Relaxed structures from a DFT study of these cases:
- NH3 adsorbed on a full inhibitor layer of bis(dimethylamino)dimethylsilane (bound by SiMe2(NMe2)2 → SiC4H12N* + C2H6N*; 1.3 per nm²) on bare W(110)
- the reaction C4H12NSi* + NH3 → C4H14N2Si + H* at a full inhibitor layer of bis(dimethylamino)dimethylsilane (bound by SiMe2(NMe2)2 → SiC4H12N* + C2H6N*; 1.3 per nm²) on bare W(110)
- the reaction C4H12NSi* + NH3 → C4H13NSi + NH2* at a full inhibitor layer of bis(dimethylamino)dimethylsilane (bound by SiMe2(NMe2)2 → SiC4H12N* + C2H6N*; 1.3 per nm²) on bare W(110)

They can include metastable forms and reference structures, such as a clean host or a free molecule. Learned potentials proposed many of the starting structures, and made any amorphous part.

A slab (C12H39N5Si2W84), relaxed in r2SCAN+rVV10 with the first 42 atoms held:
142
Lattice="12.9382 0 0 -5.9863 11.47 0 0 0 27.5" pbc="T T F"
W 3.862 0.273 6
W 11.586 0.819 6
W 6.373 1.365 6
W 1.159 1.912 6
W 8.883 2.458 6
W 3.669 3.004 6
W -1.545 3.55 6
W 6.179 4.096 6
W 0.965 4.643 6
W 8.69 5.189 6
W 3.476 5.735 6
W -1.738 6.281 6
W 5.986 6.827 6
W 0.772 7.374 6
W 8.497 7.92 6
W 3.283 8.466 6
W -1.931 9.012 6
W 5.793 9.558 6
W 0.579 10.104 6
W -4.635 10.651 6
W 3.09 11.197 6
W 0 0 8.235
W 7.724 0.546 8.235
W 2.51 1.092 8.235
W 10.235 1.639 8.235
W 5.021 2.185 8.235
W -0.193 2.731 8.235
W 7.531 3.277 8.235
W 2.317 3.823 8.235
W 10.042 4.37 8.235
W 4.828 4.916 8.235
W -0.386 5.462 8.235
W 7.338 6.008 8.235
W 2.124 6.554 8.235
W -3.09 7.101 8.235
W 4.635 7.647 8.235
W -0.579 8.193 8.235
W 7.145 8.739 8.235
W 1.931 9.285 8.235
W -3.283 9.832 8.235
W 4.441 10.378 8.235
W -0.772 10.924 8.235
W 3.865 0.271 10.448
W -1.545 3.549 10.448
W 11.576 0.797 10.47
W 6.372 1.362 10.506
W 1.154 1.932 10.468
W 8.873 2.445 10.473
W 3.667 2.993 10.478
W 6.185 4.099 10.486
W 0.972 4.644 10.474
W 8.686 5.194 10.483
W 3.469 5.718 10.477
W -1.73 6.297 10.467
W 5.987 6.832 10.46
W 0.789 7.386 10.464
W 8.481 7.908 10.467
W 3.297 8.479 10.473
W -1.923 9.015 10.48
W 5.79 9.556 10.468
W 0.574 10.101 10.48
W -4.636 10.657 10.463
W 3.074 11.191 10.487
W 0.011 0 12.609
W 10.239 1.634 12.595
W -0.209 2.7 12.602
W 10.09 4.367 12.573
W 4.788 4.918 12.592
W -0.362 5.458 12.577
W 2.111 6.587 12.612
W 4.649 7.625 12.598
W 7.16 8.706 12.612
W -3.327 9.865 12.572
W 7.75 0.578 12.699
W 2.503 1.11 12.666
W 5 2.219 12.662
W 7.485 3.304 12.72
W 7.42 6.012 12.709
W -3.046 7.074 12.705
W -0.61 8.212 12.719
W 1.919 9.28 12.675
W -0.796 10.934 12.691
W 2.282 3.836 12.805
W 4.48 10.369 12.775
N 7.595 4.683 14.471
N -1.881 7.641 14.494
H 9.747 4.55 14.722
H -0.995 5.738 14.782
H -2.971 9.441 14.887
Si 2.639 10.346 14.913
N -0.762 10.902 14.938
H 7.643 1.333 14.962
Si 2.971 2.062 14.98
H 5.542 4.739 14.957
N 4.49 10.355 15.048
H 0.226 2.678 15.084
N 2.097 3.694 15.095
H 4.551 8.239 15.24
H -0.352 10.025 15.245
H 5.8 0.186 15.287
H 10.814 0.966 15.297
H 5.528 2.42 15.25
C 8.807 4.676 15.292
H -1.686 11.002 15.338
C 6.512 4.883 15.441
C -1.271 6.629 15.364
C -2.572 8.558 15.409
H 6.111 9.061 15.426
H 0.155 4.416 15.451
H 3.692 5.011 15.531
H 6.237 11.407 15.515
C 8.078 0.572 15.642
C 0.729 3.506 15.605
C 11.147 0.012 15.707
H 2.085 5.711 15.67
C 5.041 9.128 15.651
H 8.915 5.622 15.84
C 4.635 2.316 15.88
C 2.677 4.807 15.858
H 6.55 5.901 15.851
H -0.375 7.02 15.862
H -3.429 8.058 15.875
H 8.776 3.846 16.012
H 1.074 0.783 16.105
H 8.921 1.081 16.11
H -1.974 6.276 16.131
H 2.39 8.152 16.153
H -1.908 8.904 16.218
C 2.122 0.987 16.317
H 6.585 4.167 16.269
C 2.121 9.19 16.345
H 2.62 0.014 16.383
H 7.34 0.385 16.43
H 4.587 3.207 16.507
H 1.037 9.22 16.489
H 4.79 1.472 16.558
H 0.741 3.267 16.677
H 4.898 9.136 16.74
H 4.989 11.46 16.793
H 2.668 4.594 16.937
H 2.206 1.462 17.303
H 2.582 9.514 17.286

A slab (C12H39N5Si2W84), relaxed in r2SCAN+rVV10 with the first 42 atoms held:
142
Lattice="12.9382 0 0 -5.9863 11.47 0 0 0 27.5" pbc="T T F"
W 3.862 0.273 6
W 11.586 0.819 6
W 6.373 1.365 6
W 1.159 1.912 6
W 8.883 2.458 6
W 3.669 3.004 6
W -1.545 3.55 6
W 6.179 4.096 6
W 0.965 4.643 6
W 8.69 5.189 6
W 3.476 5.735 6
W -1.738 6.281 6
W 5.986 6.827 6
W 0.772 7.374 6
W 8.497 7.92 6
W 3.283 8.466 6
W -1.931 9.012 6
W 5.793 9.558 6
W 0.579 10.104 6
W -4.635 10.651 6
W 3.09 11.197 6
W 0 0 8.235
W 7.724 0.546 8.235
W 2.51 1.092 8.235
W 10.235 1.639 8.235
W 5.021 2.185 8.235
W -0.193 2.731 8.235
W 7.531 3.277 8.235
W 2.317 3.823 8.235
W 10.042 4.37 8.235
W 4.828 4.916 8.235
W -0.386 5.462 8.235
W 7.338 6.008 8.235
W 2.124 6.554 8.235
W -3.09 7.101 8.235
W 4.635 7.647 8.235
W -0.579 8.193 8.235
W 7.145 8.739 8.235
W 1.931 9.285 8.235
W -3.283 9.832 8.235
W 4.441 10.378 8.235
W -0.772 10.924 8.235
W 3.865 0.271 10.448
W -1.545 3.549 10.448
W 11.576 0.797 10.47
W 6.372 1.362 10.506
W 1.153 1.932 10.467
W 8.873 2.445 10.473
W 3.667 2.993 10.478
W 6.184 4.099 10.486
W 0.972 4.644 10.474
W 8.686 5.194 10.483
W 3.469 5.718 10.477
W -1.73 6.297 10.467
W 5.987 6.832 10.46
W 0.789 7.385 10.464
W 8.481 7.908 10.468
W 3.297 8.48 10.473
W -1.924 9.015 10.48
W 5.79 9.556 10.469
W 0.574 10.101 10.481
W -4.636 10.657 10.463
W 3.075 11.19 10.486
W 0.011 0 12.61
W 10.239 1.633 12.595
W -0.208 2.699 12.603
W 10.091 4.367 12.573
W 4.788 4.919 12.592
W -0.362 5.458 12.577
W 2.11 6.588 12.612
W 4.649 7.625 12.598
W 7.161 8.706 12.612
W -3.327 9.865 12.573
W 7.751 0.578 12.7
W 2.502 1.111 12.666
W 4.999 2.219 12.663
W 7.485 3.304 12.718
W 7.421 6.011 12.709
W -3.045 7.075 12.705
W -0.61 8.212 12.718
W 1.919 9.28 12.675
W -0.797 10.934 12.692
W 2.282 3.837 12.804
W 4.481 10.368 12.775
N 7.598 4.68 14.47
N -1.879 7.641 14.495
H 9.749 4.539 14.721
H -0.997 5.737 14.784
H -2.965 9.444 14.887
Si 2.637 10.346 14.911
N -0.763 10.903 14.939
H 7.656 1.337 14.951
Si 2.975 2.065 14.976
H 5.545 4.747 14.957
N 4.488 10.341 15.048
H 0.23 2.675 15.084
N 2.099 3.696 15.095
H 5.534 2.422 15.247
H 4.526 8.223 15.223
H -0.359 10.025 15.246
H 5.806 0.185 15.283
H 10.832 0.946 15.308
C 8.81 4.673 15.29
H -1.686 11.012 15.341
H 0.154 4.414 15.448
C 6.515 4.888 15.44
C -1.269 6.629 15.365
C -2.569 8.56 15.41
H 6.095 9.027 15.418
H 3.689 5.023 15.53
H 6.244 11.371 15.531
C 8.086 0.576 15.635
C 0.731 3.506 15.603
C 5.026 9.103 15.642
H 2.077 5.711 15.676
C 5.167 11.457 15.717
H 8.921 5.62 15.834
H 6.558 5.907 15.847
C 4.639 2.32 15.875
C 2.676 4.811 15.859
H -0.372 7.019 15.861
H -3.428 8.062 15.875
H 8.777 3.845 16.013
H 1.081 0.778 16.094
H 8.93 1.082 16.103
H -1.972 6.279 16.135
H 2.368 8.153 16.148
H -1.905 8.904 16.219
C 2.125 0.989 16.313
H 6.587 4.173 16.27
C 2.11 9.194 16.343
H 2.629 0.02 16.386
H 7.345 0.398 16.423
H 4.591 3.213 16.5
H 1.028 9.236 16.492
H 4.794 1.478 16.554
H 0.743 3.267 16.675
H 4.88 9.102 16.731
H 4.989 11.432 16.802
H 2.67 4.594 16.937
H 2.199 1.467 17.298
H 2.578 9.511 17.284

A slab (C8H25N3SiW84), relaxed in r2SCAN+rVV10 with the first 42 atoms held:
121
Lattice="12.9382 0 0 -5.9863 11.47 0 0 0 27.5" pbc="T T F"
W 3.862 0.273 6
W 11.586 0.819 6
W 6.373 1.365 6
W 1.159 1.912 6
W 8.883 2.458 6
W 3.669 3.004 6
W -1.545 3.55 6
W 6.179 4.096 6
W 0.965 4.643 6
W 8.69 5.189 6
W 3.476 5.735 6
W -1.738 6.281 6
W 5.986 6.827 6
W 0.772 7.374 6
W 8.497 7.92 6
W 3.283 8.466 6
W -1.931 9.012 6
W 5.793 9.558 6
W 0.579 10.104 6
W -4.635 10.651 6
W 3.09 11.197 6
W 0 0 8.235
W 7.724 0.546 8.235
W 2.51 1.092 8.235
W 10.235 1.639 8.235
W 5.021 2.185 8.235
W -0.193 2.731 8.235
W 7.531 3.277 8.235
W 2.317 3.823 8.235
W 10.042 4.37 8.235
W 4.828 4.916 8.235
W -0.386 5.462 8.235
W 7.338 6.008 8.235
W 2.124 6.554 8.235
W -3.09 7.101 8.235
W 4.635 7.647 8.235
W -0.579 8.193 8.235
W 7.145 8.739 8.235
W 1.931 9.285 8.235
W -3.283 9.832 8.235
W 4.441 10.378 8.235
W -0.772 10.924 8.235
W 3.874 0.272 10.452
W 11.585 0.809 10.468
W 6.377 1.386 10.486
W 1.152 1.926 10.467
W 8.876 2.454 10.474
W 3.669 2.997 10.481
W -1.545 3.544 10.455
W 6.182 4.105 10.496
W 0.972 4.639 10.472
W 8.686 5.195 10.486
W 3.469 5.722 10.486
W -1.728 6.294 10.471
W 5.985 6.839 10.464
W 0.788 7.38 10.465
W 8.484 7.907 10.474
W 3.287 8.475 10.47
W -1.932 8.999 10.476
W 5.789 9.557 10.474
W 0.58 10.099 10.481
W -4.637 10.645 10.463
W 3.084 11.199 10.479
W 7.743 0.59 12.641
W 2.504 1.069 12.615
W 10.222 1.629 12.627
W -0.203 2.688 12.606
W 10.099 4.374 12.581
W 4.79 4.933 12.593
W -0.358 5.451 12.583
W 2.106 6.574 12.614
W 4.632 7.657 12.621
W 7.144 8.715 12.629
W -3.302 9.85 12.594
W 4.43 10.383 12.647
W -0.758 10.954 12.607
W 6.938 11.461 12.633
W 5.021 2.202 12.715
W 7.504 3.306 12.735
W 7.413 6.017 12.719
W -3.045 7.088 12.721
W -0.601 8.205 12.728
W 1.923 9.299 12.671
W 2.298 3.831 12.798
H 0.24 9.551 13.789
N 7.623 4.687 14.469
N -1.877 7.69 14.478
H 9.782 4.574 14.71
H -2.806 9.612 14.769
Si 3.066 1.981 14.895
H 5.681 2.404 14.913
H -1.044 5.777 14.864
H 5.575 4.733 14.958
H 0.32 2.612 15.097
N 2.202 3.613 15.079
C 8.841 4.685 15.284
C -2.368 8.773 15.338
C 6.542 4.867 15.449
C -1.283 6.708 15.397
H 0.273 4.35 15.482
H 3.828 4.887 15.528
C 4.832 2.128 15.573
C 0.841 3.43 15.615
H 2.241 5.604 15.763
H 8.943 5.63 15.834
C 2.823 4.682 15.877
H 6.577 5.876 15.877
H -0.367 7.106 15.85
H -1.55 9.214 15.925
H 1.253 0.631 16.05
H 5.089 1.146 15.975
H 8.825 3.847 15.992
H -3.149 8.405 16.015
C 2.298 0.877 16.235
H -1.983 6.436 16.199
H 6.618 4.132 16.259
H -3.126 11.411 16.258
H 4.849 2.858 16.386
H 0.873 3.177 16.682
H 2.849 4.407 16.94
H 2.391 1.348 17.221

A slab (C12H39N5Si2W84), relaxed in r2SCAN+rVV10 with the first 42 atoms held:
142
Lattice="12.9382 0 0 -5.9863 11.47 0 0 0 27.5" pbc="T T F"
W 3.862 0.273 6
W 11.586 0.819 6
W 6.373 1.365 6
W 1.159 1.912 6
W 8.883 2.458 6
W 3.669 3.004 6
W -1.545 3.55 6
W 6.179 4.096 6
W 0.965 4.643 6
W 8.69 5.189 6
W 3.476 5.735 6
W -1.738 6.281 6
W 5.986 6.827 6
W 0.772 7.374 6
W 8.497 7.92 6
W 3.283 8.466 6
W -1.931 9.012 6
W 5.793 9.558 6
W 0.579 10.104 6
W -4.635 10.651 6
W 3.09 11.197 6
W 0 0 8.235
W 7.724 0.546 8.235
W 2.51 1.092 8.235
W 10.235 1.639 8.235
W 5.021 2.185 8.235
W -0.193 2.731 8.235
W 7.531 3.277 8.235
W 2.317 3.823 8.235
W 10.042 4.37 8.235
W 4.828 4.916 8.235
W -0.386 5.462 8.235
W 7.338 6.008 8.235
W 2.124 6.554 8.235
W -3.09 7.101 8.235
W 4.635 7.647 8.235
W -0.579 8.193 8.235
W 7.145 8.739 8.235
W 1.931 9.285 8.235
W -3.283 9.832 8.235
W 4.441 10.378 8.235
W -0.772 10.924 8.235
W 3.865 0.27 10.448
W -1.545 3.549 10.448
W 11.576 0.797 10.47
W 6.372 1.362 10.506
W 1.154 1.931 10.468
W 8.873 2.445 10.473
W 3.667 2.993 10.478
W 6.185 4.099 10.486
W 0.972 4.644 10.474
W 8.686 5.194 10.483
W 3.469 5.718 10.477
W -1.73 6.297 10.467
W 5.987 6.832 10.46
W 0.789 7.386 10.464
W 8.481 7.908 10.467
W 3.297 8.479 10.473
W -1.923 9.015 10.48
W 5.79 9.556 10.468
W 0.574 10.101 10.48
W -4.636 10.657 10.463
W 3.074 11.191 10.487
W 0.011 0 12.609
W 10.239 1.634 12.595
W -0.209 2.7 12.602
W 10.09 4.367 12.573
W 4.788 4.918 12.592
W -0.362 5.458 12.577
W 2.111 6.587 12.612
W 4.649 7.626 12.598
W 7.16 8.706 12.611
W -3.327 9.865 12.572
W 7.75 0.578 12.699
W 2.503 1.11 12.667
W 5 2.219 12.662
W 7.485 3.304 12.72
W 7.42 6.012 12.709
W -3.046 7.074 12.705
W -0.61 8.212 12.719
W 1.919 9.28 12.675
W -0.796 10.934 12.691
W 2.282 3.836 12.804
W 4.48 10.369 12.775
N 7.595 4.683 14.471
N -1.881 7.641 14.494
H 9.747 4.549 14.722
H -0.997 5.737 14.782
H -2.969 9.442 14.886
Si 2.639 10.346 14.913
N -0.762 10.902 14.938
H 7.644 1.333 14.962
Si 2.971 2.062 14.98
H 5.542 4.739 14.957
N 4.49 10.355 15.048
H 0.225 2.677 15.084
N 2.097 3.694 15.095
H 4.551 8.239 15.24
H -0.352 10.026 15.245
H 5.8 0.187 15.287
H 10.813 0.966 15.297
H 5.528 2.419 15.251
C 8.807 4.676 15.292
H -1.687 11.003 15.338
C 6.511 4.883 15.441
C -1.271 6.629 15.364
C -2.571 8.559 15.409
H 6.111 9.061 15.425
H 0.154 4.416 15.45
H 3.692 5.011 15.531
H 6.237 11.408 15.514
C 8.078 0.572 15.642
C 0.728 3.506 15.604
C 11.147 0.012 15.707
H 2.084 5.711 15.67
C 5.041 9.128 15.651
H 8.915 5.623 15.839
C 4.634 2.316 15.88
C 2.677 4.807 15.858
H 6.549 5.901 15.851
H -0.374 7.019 15.861
H -3.429 8.06 15.874
H 8.776 3.847 16.012
H 1.074 0.783 16.106
H 8.92 1.08 16.111
H -1.974 6.277 16.132
H 2.39 8.151 16.153
H -1.907 8.903 16.218
C 2.121 0.987 16.317
H 6.585 4.167 16.269
C 2.121 9.19 16.345
H 2.62 0.015 16.384
H 7.339 0.384 16.43
H 4.587 3.207 16.507
H 1.037 9.22 16.489
H 4.789 1.472 16.559
H 0.74 3.267 16.676
H 4.898 9.136 16.74
H 4.99 11.459 16.793
H 2.667 4.594 16.936
H 2.205 1.463 17.303
H 2.582 9.514 17.286

A slab (C12H39N5Si2W84), relaxed in r2SCAN+rVV10 with the first 42 atoms held:
142
Lattice="12.9382 0 0 -5.9863 11.47 0 0 0 27.5" pbc="T T F"
W 3.862 0.273 6
W 11.586 0.819 6
W 6.373 1.365 6
W 1.159 1.912 6
W 8.883 2.458 6
W 3.669 3.004 6
W -1.545 3.55 6
W 6.179 4.096 6
W 0.965 4.643 6
W 8.69 5.189 6
W 3.476 5.735 6
W -1.738 6.281 6
W 5.986 6.827 6
W 0.772 7.374 6
W 8.497 7.92 6
W 3.283 8.466 6
W -1.931 9.012 6
W 5.793 9.558 6
W 0.579 10.104 6
W -4.635 10.651 6
W 3.09 11.197 6
W 0 0 8.235
W 7.724 0.546 8.235
W 2.51 1.092 8.235
W 10.235 1.639 8.235
W 5.021 2.185 8.235
W -0.193 2.731 8.235
W 7.531 3.277 8.235
W 2.317 3.823 8.235
W 10.042 4.37 8.235
W 4.828 4.916 8.235
W -0.386 5.462 8.235
W 7.338 6.008 8.235
W 2.124 6.554 8.235
W -3.09 7.101 8.235
W 4.635 7.647 8.235
W -0.579 8.193 8.235
W 7.145 8.739 8.235
W 1.931 9.285 8.235
W -3.283 9.832 8.235
W 4.441 10.378 8.235
W -0.772 10.924 8.235
W 3.871 0.27 10.444
W 11.572 0.793 10.482
W 6.386 1.383 10.497
W 1.153 1.93 10.463
W 8.875 2.443 10.484
W 3.668 2.993 10.479
W -1.551 3.535 10.459
W 6.183 4.099 10.491
W 0.971 4.646 10.472
W 8.687 5.198 10.475
W 3.466 5.72 10.48
W -1.725 6.299 10.466
W 5.987 6.833 10.457
W 0.787 7.384 10.465
W 8.484 7.913 10.471
W 3.298 8.479 10.47
W -1.932 9.003 10.471
W 5.784 9.562 10.479
W 0.57 10.1 10.462
W -4.638 10.65 10.461
W 3.085 11.207 10.511
W 10.093 4.402 12.536
W 2.511 1.084 12.628
W -0.18 2.696 12.574
W 4.785 4.903 12.593
W -0.36 5.453 12.587
W 2.097 6.574 12.612
W 4.637 7.618 12.595
W 7.177 8.715 12.608
W -3.304 9.859 12.597
W -0.788 10.925 12.573
W 6.955 11.452 12.623
W 7.728 0.58 12.692
W 10.215 1.633 12.746
W 5.018 2.198 12.693
W 7.5 3.32 12.714
W 7.403 6.021 12.688
W -3.046 7.096 12.723
W -0.607 8.221 12.732
W 1.883 9.291 12.658
W 2.306 3.831 12.811
W 4.485 10.363 12.795
N 7.528 4.759 14.484
N -1.844 7.705 14.492
H 9.638 4.886 14.805
H 4.07 7.78 14.833
H -2.742 9.634 14.801
Si 3.012 1.94 14.935
H 5.46 4.606 14.851
H -1.044 5.776 14.854
N 10.271 2.194 14.98
H 5.604 2.327 15.023
Si 2.527 10.073 14.983
H 0.305 2.606 15.084
H 10.957 2.927 15.131
N 2.175 3.595 15.111
N 4.396 9.881 15.063
H 7.845 1.108 15.16
H 9.358 2.569 15.209
H 5.772 8.278 15.154
H 11.527 0.155 15.425
C 6.381 4.868 15.386
C 8.686 4.977 15.353
C -1.286 6.697 15.404
C 4.722 8.483 15.392
C -2.333 8.78 15.366
H 0.246 4.349 15.474
H 10.461 1.438 15.628
C 0.806 3.425 15.621
H 3.802 4.848 15.604
C 4.754 2.061 15.677
C 8.019 0.243 15.82
H 2.212 5.572 15.814
H 6.288 5.887 15.783
H 8.678 5.993 15.772
C 2.789 4.647 15.931
H -0.379 7.068 15.894
C 5.257 10.706 15.934
H -3.127 8.41 16.029
H -1.519 9.195 15.977
H 1.145 0.647 16.072
H 4.976 1.061 16.058
H 2.077 7.839 16.114
H 6.197 10.18 16.113
H 6.468 4.168 16.229
H 8.686 4.266 16.196
H -2.012 6.416 16.181
H 7.066 0.047 16.317
C 2.193 0.864 16.278
C 1.913 8.891 16.347
H -3.262 11.379 16.307
H 0.834 9.044 16.438
H 4.774 2.763 16.516
H 4.546 8.267 16.455
H 8.726 0.552 16.599
H 0.815 3.172 16.691
H 4.79 10.909 16.907
H 2.794 4.364 16.993
H 2.281 1.327 17.269
H 2.368 9.12 17.319

A slab (C8H26N4SiW84), relaxed in r2SCAN+rVV10 with the first 42 atoms held:
123
Lattice="12.9382 0 0 -5.9863 11.47 0 0 0 27.5" pbc="T T F"
W 3.862 0.273 6
W 11.586 0.819 6
W 6.373 1.365 6
W 1.159 1.912 6
W 8.883 2.458 6
W 3.669 3.004 6
W -1.545 3.55 6
W 6.179 4.096 6
W 0.965 4.643 6
W 8.69 5.189 6
W 3.476 5.735 6
W -1.738 6.281 6
W 5.986 6.827 6
W 0.772 7.374 6
W 8.497 7.92 6
W 3.283 8.466 6
W -1.931 9.012 6
W 5.793 9.558 6
W 0.579 10.104 6
W -4.635 10.651 6
W 3.09 11.197 6
W 0 0 8.235
W 7.724 0.546 8.235
W 2.51 1.092 8.235
W 10.235 1.639 8.235
W 5.021 2.185 8.235
W -0.193 2.731 8.235
W 7.531 3.277 8.235
W 2.317 3.823 8.235
W 10.042 4.37 8.235
W 4.828 4.916 8.235
W -0.386 5.462 8.235
W 7.338 6.008 8.235
W 2.124 6.554 8.235
W -3.09 7.101 8.235
W 4.635 7.647 8.235
W -0.579 8.193 8.235
W 7.145 8.739 8.235
W 1.931 9.285 8.235
W -3.283 9.832 8.235
W 4.441 10.378 8.235
W -0.772 10.924 8.235
W 3.864 0.266 10.446
W 11.583 0.809 10.467
W 6.372 1.369 10.5
W 1.149 1.926 10.47
W 8.87 2.445 10.48
W 3.666 2.996 10.478
W -1.55 3.543 10.458
W 6.186 4.105 10.485
W 0.969 4.637 10.471
W 8.687 5.198 10.489
W 3.47 5.718 10.48
W -1.731 6.293 10.472
W 5.99 6.839 10.463
W 0.785 7.375 10.452
W 8.488 7.91 10.477
W 3.286 8.473 10.47
W -1.926 9.013 10.479
W 5.795 9.556 10.474
W 0.58 10.106 10.49
W -4.634 10.651 10.466
W 3.091 11.203 10.476
W 2.505 1.088 12.637
W 10.203 1.614 12.628
W -0.216 2.692 12.608
W 10.089 4.368 12.582
W 4.792 4.936 12.593
W -0.366 5.455 12.58
W 2.11 6.562 12.616
W 4.662 7.646 12.617
W 7.155 8.714 12.634
W 1.957 9.224 12.598
W -3.278 9.873 12.593
W 4.443 10.375 12.637
W 6.94 11.461 12.63
W 7.72 0.584 12.726
W 4.987 2.244 12.651
W 7.471 3.29 12.734
W 7.419 6.017 12.717
W -3.04 7.098 12.72
W -0.583 8.206 12.713
W -0.756 10.918 12.691
W 2.275 3.836 12.803
N 0.532 11.349 14.389
N 7.594 4.675 14.462
N -1.832 7.715 14.472
H 9.751 4.514 14.71
H -1.069 5.775 14.842
H -2.71 9.657 14.776
Si 2.971 2.014 14.95
H 5.542 4.742 14.949
H 0.83 10.533 14.915
H 6.311 0.623 15.045
H 0.224 2.669 15.068
N 2.115 3.656 15.081
H 5.511 2.464 15.171
C 8.811 4.657 15.28
C -2.325 8.792 15.343
H 0.185 4.41 15.442
C 6.511 4.87 15.437
C -1.28 6.706 15.387
C 0.743 3.487 15.588
H 3.745 4.918 15.554
H 2.16 5.663 15.711
C 4.654 2.195 15.805
H 8.932 5.604 15.821
C 2.724 4.737 15.871
H 6.555 5.88 15.861
H -0.358 7.065 15.857
H 1.062 0.666 15.961
H 8.776 3.825 15.995
H -3.135 8.429 15.987
H -1.516 9.195 15.969
C 2.097 0.894 16.214
H -1.999 6.445 16.176
H -3.344 11.418 16.246
H 4.859 1.226 16.268
H 6.577 4.138 16.252
H 4.611 2.94 16.604
H 0.75 3.237 16.657
H 2.708 4.492 16.942
H 2.137 1.338 17.216

A slab (C12H36N4Si2W84), relaxed in r2SCAN+rVV10 with the first 42 atoms held:
138
Lattice="12.9382 0 0 -5.9863 11.47 0 0 0 27.5" pbc="T T F"
W 3.862 0.273 6
W 11.586 0.819 6
W 6.373 1.365 6
W 1.159 1.912 6
W 8.883 2.458 6
W 3.669 3.004 6
W -1.545 3.55 6
W 6.179 4.096 6
W 0.965 4.643 6
W 8.69 5.189 6
W 3.476 5.735 6
W -1.738 6.281 6
W 5.986 6.827 6
W 0.772 7.374 6
W 8.497 7.92 6
W 3.283 8.466 6
W -1.931 9.012 6
W 5.793 9.558 6
W 0.579 10.104 6
W -4.635 10.651 6
W 3.09 11.197 6
W 0 0 8.235
W 7.724 0.546 8.235
W 2.51 1.092 8.235
W 10.235 1.639 8.235
W 5.021 2.185 8.235
W -0.193 2.731 8.235
W 7.531 3.277 8.235
W 2.317 3.823 8.235
W 10.042 4.37 8.235
W 4.828 4.916 8.235
W -0.386 5.462 8.235
W 7.338 6.008 8.235
W 2.124 6.554 8.235
W -3.09 7.101 8.235
W 4.635 7.647 8.235
W -0.579 8.193 8.235
W 7.145 8.739 8.235
W 1.931 9.285 8.235
W -3.283 9.832 8.235
W 4.441 10.378 8.235
W -0.772 10.924 8.235
W 3.871 0.271 10.447
W -1.544 3.551 10.449
W 11.574 0.797 10.473
W 6.381 1.38 10.497
W 1.151 1.932 10.462
W 8.874 2.444 10.479
W 3.668 2.993 10.48
W 6.184 4.099 10.492
W 0.973 4.644 10.476
W 8.688 5.197 10.485
W 3.47 5.717 10.479
W -1.728 6.298 10.474
W 5.988 6.835 10.462
W 0.787 7.383 10.461
W 8.483 7.908 10.477
W 3.298 8.479 10.469
W -1.932 9.003 10.472
W 5.79 9.556 10.47
W 0.573 10.106 10.474
W -4.64 10.65 10.463
W 3.076 11.19 10.489
W 2.505 1.091 12.634
W 10.236 1.638 12.592
W -0.2 2.698 12.598
W 10.098 4.379 12.578
W 4.789 4.918 12.59
W -0.358 5.458 12.584
W 2.108 6.581 12.613
W 4.643 7.636 12.596
W 7.16 8.711 12.625
W -3.311 9.86 12.594
W -0.794 10.932 12.582
W 6.955 11.462 12.61
W 7.723 0.58 12.737
W 5.003 2.203 12.695
W 7.495 3.314 12.709
W 7.42 6.017 12.715
W -3.044 7.092 12.724
W -0.602 8.225 12.728
W 1.907 9.279 12.655
W 2.293 3.833 12.805
W 4.465 10.376 12.785
N 7.604 4.678 14.469
N -1.841 7.713 14.483
H 9.759 4.569 14.719
H 7.623 1.403 14.781
H -1.051 5.781 14.849
H -2.747 9.64 14.792
Si 2.988 1.978 14.934
H 5.551 4.715 14.945
Si 2.54 10.355 14.875
H 5.571 2.399 14.999
H 0.256 2.653 15.074
N 2.149 3.628 15.089
N 4.386 10.44 15.054
H 10.554 1.074 15.257
C 8.817 4.681 15.29
H 4.53 8.338 15.315
C 6.516 4.844 15.441
C -1.274 6.708 15.395
C -2.341 8.784 15.356
H 12.032 0.158 15.549
C 7.86 0.565 15.483
H 0.223 4.391 15.461
H 6.045 9.23 15.539
C 0.778 3.465 15.602
H 3.788 4.873 15.565
C 10.948 0.155 15.702
C 4.727 2.134 15.661
C 4.965 9.256 15.72
H 2.206 5.619 15.759
H 8.916 5.626 15.84
C 2.771 4.69 15.893
H 6.549 5.847 15.885
H -0.356 7.078 15.865
H 6.929 0.361 16.012
H 8.797 3.846 16.005
H -3.138 8.41 16.01
H -1.532 9.2 15.975
H 1.146 0.689 16.119
H 4.958 1.149 16.072
H 8.572 1.012 16.181
H 6.586 4.098 16.244
H -1.989 6.438 16.184
H 2.29 8.199 16.165
C 2.198 0.907 16.295
H 0.874 9.24 16.292
C 1.966 9.232 16.294
H -3.255 11.424 16.318
H 4.744 2.86 16.478
H 0.79 3.209 16.67
H 10.737 0.152 16.781
H 4.774 9.292 16.801
H 2.769 4.423 16.96
H 2.31 1.379 17.279
H 2.313 9.604 17.265
